Relaxed structures: Fm-3m Pt(111) on F-43m BeSe(111)A

7 cells of Pt(111) on 4 of BeSe(111)A, with [12-3] along [10-1]; the film is strained by −1.0% and −1.0% in the plane and +1.5% along its normal. The learned potential PET-MAD placed the film on the substrate, for up to three pairs of terminations. DFT then relaxed up to 6 Å on each side of the interface, with the rest of the substrate held and the rest of the film rigid, and the same atoms of each slab alone.

The interface (32 Be, 42 Pt and 32 Se atoms), relaxed in r2SCAN+rVV10:
106
Lattice="7.291 0 0 3.6455 6.3142 0 0 0 50.4" pbc="T T F"
Be 1.828 3.153 7.609
Se 5.47 1.049 7.673
Se 1.827 1.054 7.707
Se 3.643 4.205 7.708
Se 7.3 4.203 7.707
Be 3.772 2.031 8.577
Be 7.172 2.031 8.573
Be 5.473 5.257 8.647
Be 9.114 5.4 8.577
Se 3.65 2.103 10.806
Se 7.291 2.102 10.803
Se 5.47 5.261 10.823
Se 9.116 5.264 10.806
Be 3.667 0.012 11.548
Be 7.273 0.012 11.548
Be 5.471 3.134 11.547
Be 1.823 3.156 11.541
Se 0 0 13.772
Se 3.646 0 13.772
Se 1.823 3.157 13.772
Se 5.468 3.157 13.772
Be 1.823 1.052 14.516
Be 5.468 1.052 14.516
Be 3.646 4.209 14.516
Be 7.291 4.209 14.516
Se 1.823 1.052 16.748
Se 5.468 1.052 16.748
Se 3.646 4.209 16.748
Se 7.291 4.209 16.748
Be 3.646 2.105 17.492
Be 7.291 2.105 17.492
Be 5.468 5.262 17.492
Be 9.114 5.262 17.492
Se 3.646 2.105 19.725
Se 7.291 2.105 19.725
Se 5.468 5.262 19.725
Se 9.114 5.262 19.725
Be 0 0 20.469
Be 3.646 0 20.469
Be 1.823 3.157 20.469
Be 5.468 3.157 20.469
Se 0 0 22.701
Se 3.646 0 22.701
Se 1.823 3.157 22.701
Se 5.468 3.157 22.701
Be 1.823 1.052 23.445
Be 5.468 1.052 23.445
Be 3.646 4.209 23.445
Be 7.291 4.209 23.445
Se 1.824 1.026 25.657
Se 5.486 1.065 25.654
Se 3.62 4.218 25.657
Se 7.287 4.207 25.735
Be 3.645 2.103 26.325
Be 7.322 2.063 26.417
Be 5.415 5.249 26.419
Be 9.125 5.31 26.413
Se 3.65 2.103 28.492
Se 7.35 2.069 28.701
Se 5.405 5.232 28.705
Se 9.115 5.328 28.695
Be 5.516 3.128 29.239
Be 9.126 3.21 29.224
Be 7.241 6.292 29.243
Pt 7.751 1.492 31.204
Pt 4.651 5.122 31.198
Pt 9.341 5.991 31.198
Pt 3.097 0.595 31.384
Pt 5.153 2.41 31.375
Pt 2.549 3.284 31.383
Pt 7.245 4.199 31.416
Pt 10.893 6.29 33.506
Pt 4.652 0.859 33.652
Pt 2.014 1.789 33.66
Pt 6.729 2.678 33.68
Pt 4.138 3.604 33.655
Pt 8.813 4.498 33.684
Pt 6.197 5.395 33.683
Pt 1.517 0.277 35.919
Pt 6.226 1.159 35.912
Pt 3.617 2.077 35.927
Pt 3.108 4.795 35.917
Pt 8.307 2.984 35.964
Pt 5.703 3.875 35.961
Pt 7.778 5.688 35.964
Pt 3.101 0.568 38.216
Pt 7.788 1.47 38.216
Pt 5.184 2.372 38.216
Pt 2.58 3.274 38.216
Pt 7.267 4.176 38.216
Pt 4.663 5.078 38.216
Pt 9.35 5.98 38.216
Pt 4.663 0.871 40.499
Pt 2.059 1.773 40.499
Pt 6.746 2.675 40.499
Pt 4.142 3.577 40.499
Pt 8.829 4.479 40.499
Pt 6.225 5.381 40.499
Pt 10.912 6.283 40.499
Pt 1.536 0.267 42.822
Pt 6.223 1.169 42.822
Pt 3.619 2.071 42.822
Pt 8.306 2.973 42.822
Pt 5.702 3.875 42.822
Pt 3.099 4.777 42.822
Pt 7.786 5.679 42.822

The slab of F-43m BeSe(111)A alone (32 Be and 32 Se atoms), relaxed in r2SCAN+rVV10:
64
Lattice="7.291 0 0 3.6455 6.3142 0 0 0 34.56" pbc="T T F"
Be 1.828 3.153 6.712
Se 5.47 1.049 6.777
Se 1.827 1.054 6.81
Se 3.643 4.205 6.811
Se 7.3 4.203 6.81
Be 3.772 2.031 7.68
Be 7.172 2.031 7.677
Be 9.114 5.4 7.68
Be 5.473 5.257 7.751
Se 3.65 2.103 9.909
Se 7.291 2.102 9.906
Se 5.47 5.261 9.927
Se 9.116 5.264 9.91
Be 1.823 3.156 10.644
Be 3.667 0.012 10.651
Be 7.273 0.012 10.651
Be 5.471 3.134 10.651
Se 0 0 12.875
Se 3.646 0 12.875
Se 1.823 3.157 12.875
Se 5.468 3.157 12.875
Be 1.823 1.052 13.619
Be 5.468 1.052 13.619
Be 3.646 4.209 13.619
Be 7.291 4.209 13.619
Se 1.823 1.052 15.851
Se 5.468 1.052 15.851
Se 3.646 4.209 15.851
Se 7.291 4.209 15.851
Be 3.646 2.105 16.596
Be 7.291 2.105 16.596
Be 5.468 5.262 16.596
Be 9.114 5.262 16.596
Se 3.646 2.105 18.828
Se 7.291 2.105 18.828
Se 5.468 5.262 18.828
Se 9.114 5.262 18.828
Be 0 0 19.572
Be 3.646 0 19.572
Be 1.823 3.157 19.572
Be 5.468 3.157 19.572
Se 0 0 21.804
Se 3.646 0 21.804
Se 1.823 3.157 21.804
Se 5.468 3.157 21.804
Be 1.823 1.052 22.549
Be 5.468 1.052 22.549
Be 3.646 4.209 22.549
Be 7.291 4.209 22.549
Se 1.816 1.048 24.771
Se 5.473 1.049 24.771
Se 3.645 4.216 24.771
Se 7.29 4.209 24.767
Be 3.644 2.106 25.466
Be 7.289 2.107 25.556
Be 5.468 5.262 25.555
Be 9.111 5.263 25.555
Se 7.288 2.007 27.791
Se 3.643 2.105 27.76
Be 5.574 3.222 27.845
Be 9.001 3.223 27.845
Se 5.377 5.314 27.79
Se 9.2 5.313 27.788
Be 7.288 6.186 27.848

The strained slab of Fm-3m Pt(111) alone (42 Pt atoms), relaxed in r2SCAN+rVV10:
42
Lattice="7.291 0 0 3.6455 6.3142 0 0 0 25.6" pbc="T T F"
Pt 1.571 0.319 7.056
Pt 6.256 1.221 7.057
Pt 3.653 2.123 7.052
Pt 8.34 3.024 7.055
Pt 5.736 3.927 7.055
Pt 3.132 4.827 7.056
Pt 7.819 5.73 7.054
Pt 3.131 0.611 9.377
Pt 7.818 1.513 9.378
Pt 5.214 2.416 9.377
Pt 2.609 3.317 9.377
Pt 7.297 4.219 9.376
Pt 4.693 5.121 9.378
Pt 9.38 6.023 9.378
Pt 0.005 0.004 11.662
Pt 4.692 0.907 11.66
Pt 2.089 1.809 11.66
Pt 6.776 2.71 11.66
Pt 4.172 3.612 11.66
Pt 8.858 4.515 11.66
Pt 6.254 5.416 11.66
Pt 1.572 0.302 13.941
Pt 6.259 1.204 13.941
Pt 3.655 2.107 13.941
Pt 8.342 3.009 13.941
Pt 5.738 3.911 13.941
Pt 3.134 4.813 13.941
Pt 7.821 5.715 13.941
Pt 3.133 0.605 16.225
Pt 7.821 1.507 16.225
Pt 5.217 2.409 16.225
Pt 2.613 3.311 16.225
Pt 7.3 4.213 16.225
Pt 4.696 5.115 16.225
Pt 9.383 6.017 16.225
Pt 0.007 0.001 18.548
Pt 4.694 0.903 18.548
Pt 2.09 1.805 18.548
Pt 6.777 2.707 18.548
Pt 4.173 3.609 18.548
Pt 8.86 4.511 18.548
Pt 6.256 5.413 18.548

The interface (32 Be, 42 Pt and 32 Se atoms), relaxed in r2SCAN+rVV10:
106
Lattice="7.291 0 0 3.6455 6.3142 0 0 0 50.4" pbc="T T F"
Se 1.846 1.063 7.206
Se 5.451 1.058 7.2
Se 3.643 4.186 7.2
Be 7.292 1.642 8.128
Be 3.651 2.104 8.068
Be 5.066 5.489 8.127
Be 9.51 5.487 8.125
Se 3.647 2.105 10.302
Se 7.293 2.123 10.277
Se 5.487 5.253 10.278
Se 9.098 5.252 10.274
Be 0 0 11.03
Be 3.647 0.022 11.025
Be 1.843 3.148 11.025
Be 5.451 3.147 11.025
Se 0 0 13.252
Se 3.646 0 13.252
Se 1.823 3.157 13.252
Se 5.468 3.157 13.252
Be 1.823 1.052 13.996
Be 5.468 1.052 13.996
Be 3.646 4.209 13.996
Be 7.291 4.209 13.996
Se 1.823 1.052 16.228
Se 5.468 1.052 16.228
Se 3.646 4.209 16.228
Se 7.291 4.209 16.228
Be 3.646 2.105 16.973
Be 7.291 2.105 16.973
Be 5.468 5.262 16.973
Be 9.114 5.262 16.973
Se 3.646 2.105 19.205
Se 7.291 2.105 19.205
Se 5.468 5.262 19.205
Se 9.114 5.262 19.205
Be 0 0 19.949
Be 3.646 0 19.949
Be 1.823 3.157 19.949
Be 5.468 3.157 19.949
Se 0 0 22.182
Se 3.646 0 22.182
Se 1.823 3.157 22.182
Se 5.468 3.157 22.182
Be 1.823 1.052 22.926
Be 5.468 1.052 22.926
Be 3.646 4.209 22.926
Be 7.291 4.209 22.926
Se 7.291 4.211 25.094
Se 1.836 1.068 25.172
Se 5.45 1.058 25.172
Se 3.651 4.194 25.172
Be 7.285 2.138 25.849
Be 9.091 5.243 25.849
Be 5.498 5.254 25.849
Be 3.646 2.107 26.021
Se 7.26 2.192 28.056
Se 5.559 5.25 28.056
Se 9.058 5.194 28.056
Be 0.001 0.003 28.204
Se 3.646 2.108 28.361
Be 9.049 3.129 29.126
Be 5.476 3.232 29.126
Be 7.353 6.276 29.125
Se 0.006 0.004 30.326
Pt 8.347 3.034 31.344
Pt 5.75 3.9 31.339
Pt 7.798 5.717 31.341
Pt 3.651 2.109 31.631
Pt 1.747 0.313 31.814
Pt 6.161 1.362 31.81
Pt 3.05 4.659 31.816
Pt 7.297 4.221 33.885
Pt 3.159 0.596 34.019
Pt 7.835 1.523 34.028
Pt 5.21 2.451 34.014
Pt 2.578 3.297 34.019
Pt 4.691 5.097 34.032
Pt 9.359 6.038 34.031
Pt 0.006 0.011 36.339
Pt 4.7 0.918 36.326
Pt 2.087 1.807 36.327
Pt 6.77 2.729 36.286
Pt 4.166 3.623 36.327
Pt 8.852 4.51 36.289
Pt 6.268 5.421 36.289
Pt 1.565 0.313 38.593
Pt 6.252 1.215 38.593
Pt 3.648 2.117 38.593
Pt 8.335 3.019 38.593
Pt 5.731 3.921 38.593
Pt 3.127 4.823 38.593
Pt 7.814 5.725 38.593
Pt 3.127 0.616 40.876
Pt 7.814 1.518 40.876
Pt 5.21 2.42 40.876
Pt 2.606 3.322 40.876
Pt 7.293 4.224 40.876
Pt 4.689 5.126 40.876
Pt 9.376 6.028 40.876
Pt 7.291 0.012 43.199
Pt 4.687 0.914 43.199
Pt 2.083 1.816 43.199
Pt 6.77 2.718 43.199
Pt 4.166 3.62 43.199
Pt 8.853 4.522 43.199
Pt 6.249 5.424 43.199

The slab of F-43m BeSe(111)A alone (32 Be and 32 Se atoms), relaxed in r2SCAN+rVV10:
64
Lattice="7.291 0 0 3.6455 6.3142 0 0 0 38.4" pbc="T T F"
Se 1.846 1.063 7.433
Se 5.451 1.058 7.428
Se 3.643 4.186 7.428
Be 3.651 2.104 8.296
Be 7.292 1.642 8.355
Be 5.066 5.489 8.355
Be 9.51 5.487 8.353
Se 3.647 2.105 10.529
Se 7.293 2.123 10.504
Se 5.487 5.253 10.506
Se 9.098 5.252 10.502
Be 0 0 11.258
Be 3.647 0.022 11.252
Be 1.843 3.148 11.253
Be 5.451 3.147 11.252
Se 0 0 13.479
Se 3.646 0 13.479
Se 1.823 3.157 13.479
Se 5.468 3.157 13.479
Be 1.823 1.052 14.224
Be 5.468 1.052 14.224
Be 3.646 4.209 14.224
Be 7.291 4.209 14.224
Se 1.823 1.052 16.456
Se 5.468 1.052 16.456
Se 3.646 4.209 16.456
Se 7.291 4.209 16.456
Be 3.646 2.105 17.2
Be 7.291 2.105 17.2
Be 5.468 5.262 17.2
Be 9.114 5.262 17.2
Se 3.646 2.105 19.433
Se 7.291 2.105 19.433
Se 5.468 5.262 19.433
Se 9.114 5.262 19.433
Be 0 0 20.177
Be 3.646 0 20.177
Be 1.823 3.157 20.177
Be 5.468 3.157 20.177
Se 0 0 22.409
Se 3.646 0 22.409
Se 1.823 3.157 22.409
Se 5.468 3.157 22.409
Be 1.823 1.052 23.153
Be 5.468 1.052 23.153
Be 3.646 4.209 23.153
Be 7.291 4.209 23.153
Se 1.822 1.056 25.358
Se 5.468 1.051 25.416
Se 3.593 4.211 25.376
Se 7.341 4.211 25.376
Be 5.467 5.23 25.948
Be 3.639 2.105 26.122
Be 7.295 2.105 26.122
Be 9.113 5.308 26.311
Se 5.467 5.178 28.085
Se 3.599 2.084 28.394
Se 7.335 2.084 28.394
Be 5.467 3.126 28.559
Se 9.113 5.403 28.687
Be 9.113 3.283 28.764
Be 0.437 0 29.371
Be 6.854 6.313 29.371
Se 1.823 0.256 30.984
